Relaxed crystal structures

CdIn4Bi4S (R3m), relaxed in r2SCAN+rVV10:
{"group": "R3m", "cell": {"a": 4.659, "c": 56.356}, "sites": [["Cd", "3a", 0, 0, 0], ["In", "3a", 0, 0, 0.1953], ["In", "3a", 0, 0, 0.3895], ["In", "3a", 0, 0, 0.5982], ["In", "3a", 0, 0, 0.7922], ["Bi", "3a", 0, 0, 0.1436], ["Bi", "3a", 0, 0, 0.5466], ["Bi", "3a", 0, 0, 0.7407], ["Bi", "3a", 0, 0, 0.9494], ["S", "3a", 0, 0, 0.3449]]}

CdAl4As4S (R3m), relaxed in r2SCANh:
{"group": "R3m", "cell": {"a": 4.023, "c": 49.596}, "sites": [["Cd", "3a", 0, 0, 0], ["Al", "3a", 0, 0, 0.1995], ["Al", "3a", 0, 0, 0.4012], ["Al", "3a", 0, 0, 0.5988], ["Al", "3a", 0, 0, 0.8003], ["As", "3a", 0, 0, 0.1498], ["As", "3a", 0, 0, 0.549], ["As", "3a", 0, 0, 0.7506], ["As", "3a", 0, 0, 0.948], ["S", "3a", 0, 0, 0.3555]]}
